Relaxed structures from a DFT study of OSiO adsorbed on Al-terminated Al3Ti(110)

They can include metastable forms and reference structures, such as a clean host or a free molecule. Learned potentials proposed many of the starting structures, and made any amorphous part.

A slab (Al66O2SiTi18), relaxed in rev-vdW-DF2 with the first 48 atoms held:
87
Lattice="10.842 0 0 -2.7105 12.9145 0 0 0 22.5" pbc="T T F"
Al 1.355 2.152 6
Al 4.066 2.152 6
Al 6.776 2.152 6
Al 9.487 2.152 6
Al -1.355 6.457 6
Al 1.355 6.457 6
Al 4.066 6.457 6
Al 6.776 6.457 6
Al -1.355 10.762 6
Al 1.355 10.762 6
Al 4.066 10.762 6
Al 6.776 10.762 6
Al 0 0 7.355
Ti 2.711 0 7.355
Al 5.421 0 7.355
Ti 8.132 0 7.355
Ti 0 4.305 7.355
Al 2.71 4.305 7.355
Ti 5.421 4.305 7.355
Al 8.132 4.305 7.355
Al 0 8.61 7.355
Ti 2.711 8.61 7.355
Al 5.421 8.61 7.355
Ti 8.131 8.61 7.355
Al 1.355 2.152 8.71
Al 4.066 2.152 8.71
Al 6.776 2.152 8.71
Al 9.487 2.152 8.71
Al -1.355 6.457 8.71
Al 1.355 6.457 8.71
Al 4.066 6.457 8.71
Al 6.776 6.457 8.71
Al -1.355 10.762 8.71
Al 1.355 10.762 8.71
Al 4.066 10.762 8.71
Al 6.776 10.762 8.71
Ti 0 0 10.066
Al 2.711 0 10.066
Ti 5.421 0 10.066
Al 8.132 0 10.066
Al 0 4.305 10.066
Ti 2.71 4.305 10.066
Al 5.421 4.305 10.066
Ti 8.132 4.305 10.066
Ti 0 8.61 10.066
Al 2.711 8.61 10.066
Ti 5.421 8.61 10.066
Al 8.131 8.61 10.066
Al 4.06 2.147 11.412
Al 1.349 2.156 11.412
Al 6.77 2.154 11.408
Al 9.48 2.152 11.411
Al 4.075 6.449 11.36
Al -1.346 6.461 11.379
Al 6.784 6.452 11.407
Al -1.347 10.76 11.378
Al 4.076 10.769 11.363
Al 6.785 10.769 11.409
Al 1.365 6.459 11.48
Al 1.366 10.759 11.478
Ti 2.762 8.611 12.74
Ti 8.126 0.005 12.778
Ti -0.023 4.315 12.795
Ti 5.416 4.295 12.782
Ti 8.155 8.609 12.775
Ti -0.02 12.908 12.799
Al 0.024 8.61 12.88
Al 5.468 8.611 12.91
Al 10.821 0.024 12.962
Al 2.711 4.313 12.976
Al 8.11 4.278 12.96
Al 2.712 12.907 12.974
Al 9.428 6.433 14.015
Al 4.085 6.482 13.972
Al 4.088 10.742 13.973
Al -1.413 10.784 14.016
Al 4.047 2.141 14.071
Al 1.34 2.159 14.072
Al 6.761 2.152 14.066
Al 9.475 2.156 14.07
Al 6.761 6.452 14.057
Al 6.762 10.767 14.062
Al 1.261 6.203 14.341
Al 1.266 11.008 14.335
Si 1.961 8.608 15.102
O 1.469 7.221 15.825
O 1.473 9.997 15.824

A slab (Al66O2SiTi18), relaxed in rev-vdW-DF2 with the first 48 atoms held:
87
Lattice="10.842 0 0 -2.7105 12.9145 0 0 0 22.5" pbc="T T F"
Al 1.355 2.152 6
Al 4.066 2.152 6
Al 6.776 2.152 6
Al 9.487 2.152 6
Al -1.355 6.457 6
Al 1.355 6.457 6
Al 4.066 6.457 6
Al 6.776 6.457 6
Al -1.355 10.762 6
Al 1.355 10.762 6
Al 4.066 10.762 6
Al 6.776 10.762 6
Al 0 0 7.355
Ti 2.711 0 7.355
Al 5.421 0 7.355
Ti 8.132 0 7.355
Ti 0 4.305 7.355
Al 2.71 4.305 7.355
Ti 5.421 4.305 7.355
Al 8.132 4.305 7.355
Al 0 8.61 7.355
Ti 2.711 8.61 7.355
Al 5.421 8.61 7.355
Ti 8.131 8.61 7.355
Al 1.355 2.152 8.71
Al 4.066 2.152 8.71
Al 6.776 2.152 8.71
Al 9.487 2.152 8.71
Al -1.355 6.457 8.71
Al 1.355 6.457 8.71
Al 4.066 6.457 8.71
Al 6.776 6.457 8.71
Al -1.355 10.762 8.71
Al 1.355 10.762 8.71
Al 4.066 10.762 8.71
Al 6.776 10.762 8.71
Ti 0 0 10.066
Al 2.711 0 10.066
Ti 5.421 0 10.066
Al 8.132 0 10.066
Al 0 4.305 10.066
Ti 2.71 4.305 10.066
Al 5.421 4.305 10.066
Ti 8.132 4.305 10.066
Ti 0 8.61 10.066
Al 2.711 8.61 10.066
Ti 5.421 8.61 10.066
Al 8.131 8.61 10.066
Al 6.775 2.148 11.415
Al 1.366 2.189 11.394
Al 4.08 2.173 11.391
Al 9.478 2.173 11.407
Al 1.367 6.44 11.407
Al 6.766 6.435 11.387
Al 9.48 6.425 11.401
Al 4.068 6.456 11.413
Al 1.34 10.776 11.424
Al 4.067 10.766 11.421
Al 6.8 10.751 11.418
Al -1.357 10.759 11.692
Ti 8.112 8.497 12.734
Al -0.016 0.143 12.765
Ti 2.713 0.102 12.768
Ti 0.003 4.308 12.816
Ti 5.424 4.304 12.785
Al 0.023 8.498 12.762
Ti 2.728 8.609 12.782
Ti 5.422 12.913 12.786
Al 2.717 4.327 12.971
Al 8.129 4.29 12.976
Al 5.433 8.603 12.979
Al 2.705 12.912 12.995
Al 4.103 2.197 14.036
Al 6.747 6.422 14.03
Al 6.789 2.147 14.068
Al 9.481 2.142 14.085
Al 1.354 2.193 14.063
Al -1.352 6.447 14.072
Al 1.367 6.477 14.079
Al 4.06 6.46 14.066
Al 1.349 10.638 14.101
Al 4.108 10.768 14.081
Al 6.915 10.855 14.079
Si -0.979 11.912 14.667
Al -1.642 9.441 14.867
O 8.401 11.162 15.237
O -0.121 10.468 15.274

A slab (Al66O2SiTi18), relaxed in rev-vdW-DF2 with the first 48 atoms held:
87
Lattice="10.842 0 0 -2.7105 12.9145 0 0 0 22.5" pbc="T T F"
Al 1.355 2.152 6
Al 4.066 2.152 6
Al 6.776 2.152 6
Al 9.487 2.152 6
Al -1.355 6.457 6
Al 1.355 6.457 6
Al 4.066 6.457 6
Al 6.776 6.457 6
Al -1.355 10.762 6
Al 1.355 10.762 6
Al 4.066 10.762 6
Al 6.776 10.762 6
Al 0 0 7.355
Ti 2.711 0 7.355
Al 5.421 0 7.355
Ti 8.132 0 7.355
Ti 0 4.305 7.355
Al 2.71 4.305 7.355
Ti 5.421 4.305 7.355
Al 8.132 4.305 7.355
Al 0 8.61 7.355
Ti 2.711 8.61 7.355
Al 5.421 8.61 7.355
Ti 8.131 8.61 7.355
Al 1.355 2.152 8.71
Al 4.066 2.152 8.71
Al 6.776 2.152 8.71
Al 9.487 2.152 8.71
Al -1.355 6.457 8.71
Al 1.355 6.457 8.71
Al 4.066 6.457 8.71
Al 6.776 6.457 8.71
Al -1.355 10.762 8.71
Al 1.355 10.762 8.71
Al 4.066 10.762 8.71
Al 6.776 10.762 8.71
Ti 0 0 10.066
Al 2.711 0 10.066
Ti 5.421 0 10.066
Al 8.132 0 10.066
Al 0 4.305 10.066
Ti 2.71 4.305 10.066
Al 5.421 4.305 10.066
Ti 8.132 4.305 10.066
Ti 0 8.61 10.066
Al 2.711 8.61 10.066
Ti 5.421 8.61 10.066
Al 8.131 8.61 10.066
Al 1.348 2.133 11.399
Al 4.085 2.144 11.411
Al 6.781 2.15 11.399
Al 9.486 2.147 11.405
Al 4.049 6.447 11.449
Al 1.352 6.459 11.445
Al 6.754 6.455 11.416
Al 9.474 6.452 11.429
Al -1.352 10.763 11.415
Al 1.35 10.774 11.401
Al 4.066 10.776 11.405
Al 6.79 10.775 11.411
Ti -0.011 4.277 12.748
Ti 2.716 8.655 12.73
Ti 2.713 0.037 12.808
Ti 8.137 0.004 12.791
Al 2.66 4.214 12.759
Ti 5.413 4.326 12.819
Ti 8.142 8.605 12.804
Al 8.139 4.286 12.927
Al 5.457 8.699 12.89
Al 5.428 0.009 12.979
Al 0.02 8.595 13.023
Al -2.706 12.913 12.971
Al 6.797 2.143 14.047
Al 9.487 2.145 14.059
Al 1.331 2.166 14.065
Al 4.072 2.213 14.102
Al -1.307 6.395 14.091
Al 6.888 6.434 14.059
Al -1.347 10.772 14.066
Al 1.359 10.769 14.056
Al 4.064 10.782 14.069
Al 6.791 10.779 14.079
Al 1.35 6.272 14.165
Al 3.941 6.882 14.18
O 5.291 5.661 14.723
O 2.865 5.806 15.257
Si 4.076 4.539 15.536

A slab (Al66O2SiTi18), relaxed in rev-vdW-DF2 with the first 48 atoms held:
87
Lattice="10.842 0 0 -2.7105 12.9145 0 0 0 22.5" pbc="T T F"
Al 1.355 2.152 6
Al 4.066 2.152 6
Al 6.776 2.152 6
Al 9.487 2.152 6
Al -1.355 6.457 6
Al 1.355 6.457 6
Al 4.066 6.457 6
Al 6.776 6.457 6
Al -1.355 10.762 6
Al 1.355 10.762 6
Al 4.066 10.762 6
Al 6.776 10.762 6
Al 0 0 7.355
Ti 2.711 0 7.355
Al 5.421 0 7.355
Ti 8.132 0 7.355
Ti 0 4.305 7.355
Al 2.71 4.305 7.355
Ti 5.421 4.305 7.355
Al 8.132 4.305 7.355
Al 0 8.61 7.355
Ti 2.711 8.61 7.355
Al 5.421 8.61 7.355
Ti 8.131 8.61 7.355
Al 1.355 2.152 8.71
Al 4.066 2.152 8.71
Al 6.776 2.152 8.71
Al 9.487 2.152 8.71
Al -1.355 6.457 8.71
Al 1.355 6.457 8.71
Al 4.066 6.457 8.71
Al 6.776 6.457 8.71
Al -1.355 10.762 8.71
Al 1.355 10.762 8.71
Al 4.066 10.762 8.71
Al 6.776 10.762 8.71
Ti 0 0 10.066
Al 2.711 0 10.066
Ti 5.421 0 10.066
Al 8.132 0 10.066
Al 0 4.305 10.066
Ti 2.71 4.305 10.066
Al 5.421 4.305 10.066
Ti 8.132 4.305 10.066
Ti 0 8.61 10.066
Al 2.711 8.61 10.066
Ti 5.421 8.61 10.066
Al 8.131 8.61 10.066
Al 1.342 2.148 11.416
Al 6.783 2.145 11.41
Al 4.073 2.158 11.419
Al 9.472 2.151 11.418
Al -1.353 6.458 11.409
Al 1.355 6.451 11.403
Al 4.066 6.463 11.399
Al 6.78 6.458 11.406
Al -1.368 10.766 11.415
Al 1.363 10.757 11.42
Al 4.071 10.771 11.41
Al 6.761 10.762 11.416
Ti 2.744 0 12.766
Ti 8.117 -0.001 12.816
Ti -0.003 4.293 12.793
Ti 5.418 4.339 12.769
Ti 2.704 8.584 12.763
Ti 8.131 8.613 12.801
Al 0.044 -0.001 12.896
Al 8.14 4.336 12.908
Al 5.429 8.586 12.903
Al 5.413 0.001 12.982
Al 2.709 4.311 12.96
Al 0 8.594 12.963
Al 6.651 2.335 14.038
Al 3.942 10.583 14.037
Al 1.407 2.129 14.075
Al 4.048 2.136 14.081
Al 9.612 2.159 14.068
Al 1.345 6.45 14.054
Al 4.057 6.451 14.059
Al 6.775 6.466 14.072
Al 9.484 6.461 14.07
Al -1.302 10.783 14.072
Al 1.336 10.773 14.08
Al 6.904 10.758 14.068
O 8.098 1.348 14.829
O 5.389 11.566 14.832
Si 6.989 0 15.367

A slab (Al66O2SiTi18), relaxed in rev-vdW-DF2 with the first 48 atoms held:
87
Lattice="10.842 0 0 -2.7105 12.9145 0 0 0 22.5" pbc="T T F"
Al 1.355 2.152 6
Al 4.066 2.152 6
Al 6.776 2.152 6
Al 9.487 2.152 6
Al -1.355 6.457 6
Al 1.355 6.457 6
Al 4.066 6.457 6
Al 6.776 6.457 6
Al -1.355 10.762 6
Al 1.355 10.762 6
Al 4.066 10.762 6
Al 6.776 10.762 6
Al 0 0 7.355
Ti 2.711 0 7.355
Al 5.421 0 7.355
Ti 8.132 0 7.355
Ti 0 4.305 7.355
Al 2.71 4.305 7.355
Ti 5.421 4.305 7.355
Al 8.132 4.305 7.355
Al 0 8.61 7.355
Ti 2.711 8.61 7.355
Al 5.421 8.61 7.355
Ti 8.131 8.61 7.355
Al 1.355 2.152 8.71
Al 4.066 2.152 8.71
Al 6.776 2.152 8.71
Al 9.487 2.152 8.71
Al -1.355 6.457 8.71
Al 1.355 6.457 8.71
Al 4.066 6.457 8.71
Al 6.776 6.457 8.71
Al -1.355 10.762 8.71
Al 1.355 10.762 8.71
Al 4.066 10.762 8.71
Al 6.776 10.762 8.71
Ti 0 0 10.066
Al 2.711 0 10.066
Ti 5.421 0 10.066
Al 8.132 0 10.066
Al 0 4.305 10.066
Ti 2.71 4.305 10.066
Al 5.421 4.305 10.066
Ti 8.132 4.305 10.066
Ti 0 8.61 10.066
Al 2.711 8.61 10.066
Ti 5.421 8.61 10.066
Al 8.131 8.61 10.066
Al 1.343 10.785 11.348
Al 6.781 2.146 11.411
Al 1.357 2.154 11.41
Al 4.069 2.154 11.407
Al 9.491 2.153 11.415
Al 1.36 6.442 11.426
Al 4.047 6.446 11.442
Al 9.483 6.443 11.419
Al 6.766 6.455 11.411
Al -1.363 10.77 11.405
Al 6.772 10.77 11.392
Al 4.065 10.769 11.479
Ti 2.651 8.649 12.619
Ti 2.711 0.012 12.786
Ti 0.014 4.31 12.802
Ti 5.437 4.293 12.781
Ti 8.107 8.608 12.779
Ti 5.433 12.9 12.815
Al 2.711 4.313 12.924
Al -0.04 8.578 12.907
Al 5.376 8.605 12.923
Al 0.009 0.008 12.971
Al 8.148 4.298 12.972
Al 2.721 12.878 13.034
Al 1.316 10.743 13.947
Al 6.807 10.76 14.033
Al 6.787 2.148 14.066
Al 1.368 2.154 14.067
Al 4.082 2.16 14.062
Al 9.499 2.151 14.07
Al -1.33 6.455 14.084
Al 1.402 6.486 14.144
Al 6.814 6.462 14.063
Al -1.355 10.749 14.053
Al 4.164 6.252 14.198
Al 4.138 10.847 14.368
Si 3.096 8.546 14.958
O 2.928 6.934 15.515
O 3.788 9.732 15.836
